Relaxed crystal structures

Ga2I3 (R-3), relaxed in r2SCAN+rVV10:
{"group": "R-3", "cell": {"a": 7.46, "c": 23.286}, "sites": [["Ga", "6c", 0, 0, 0.0515], ["Ga", "6c", 0, 0, 0.333], ["I", "18f", 0.3242, -0.0036, 0.0928]]}

NaGaI2 (Cmcm), relaxed in r2SCAN+rVV10:
{"group": "Cmcm", "cell": {"a": 4.517, "b": 25.217, "c": 4.564}, "sites": [["Ga", "4c", 0, 0.4456, 0.25], ["I", "4c", 0, 0.3161, 0.25], ["Na", "4c", 0, 0.1905, 0.25], ["I", "4c", 0, 0.0686, 0.25]]}

GaF2 (Pmma), relaxed in r2SCAN+rVV10:
{"group": "Pmma", "cell": {"a": 7.32, "b": 3.776, "c": 6.113}, "sites": [["Ga", "2a", 0, 0, 0], ["Ga", "2f", 0.25, 0.5, 0.458], ["F", "2e", 0.25, 0, 0.9057], ["F", "2b", 0, 0.5, 0], ["F", "4i", 0.0688, 0, 0.2903]]}

MgGa2I4 (C2/m), relaxed in r2SCAN+rVV10:
{"group": "C2/m", "cell": {"a": 14.525, "b": 4.279, "c": 9.607, "beta": 128.17}, "sites": [["Mg", "2a", 0, 0, 0], ["Ga", "4i", 0.574, 0, 0.6902], ["I", "4i", 0.6656, 0, 0.0765], ["I", "4i", 0.0919, 0, 0.3647]]}

BeGa2I4 (P1), relaxed in r2SCAN+rVV10:
{"group": "P1", "cell": {"a": 7.153, "b": 6.968, "c": 6.875, "alpha": 65.17, "beta": 59.46, "gamma": 88.63}, "sites": [["Be", "1a", 0, 0, 0], ["Ga", "1a", 0.4116, 0.8436, 0.1104], ["Ga", "1a", 0.1604, 0.5443, 0.8008], ["I", "1a", 0.0547, 0.0872, 0.2796], ["I", "1a", 0.8139, 0.6252, 0.2174], ["I", "1a", 0.3718, 1.0552, 0.6443], ["I", "1a", 0.785, 0.2342, 0.8718]]}

Ga2I3 (R-3), relaxed in r2SCAN+rVV10:
{"group": "R-3", "cell": {"a": 7.713, "c": 24.557}, "sites": [["Ga", "6c", 0, 0, 0.0488], ["Ga", "6c", 0, 0, 0.1885], ["I", "18f", 0.278, -0.0564, 0.0918]]}
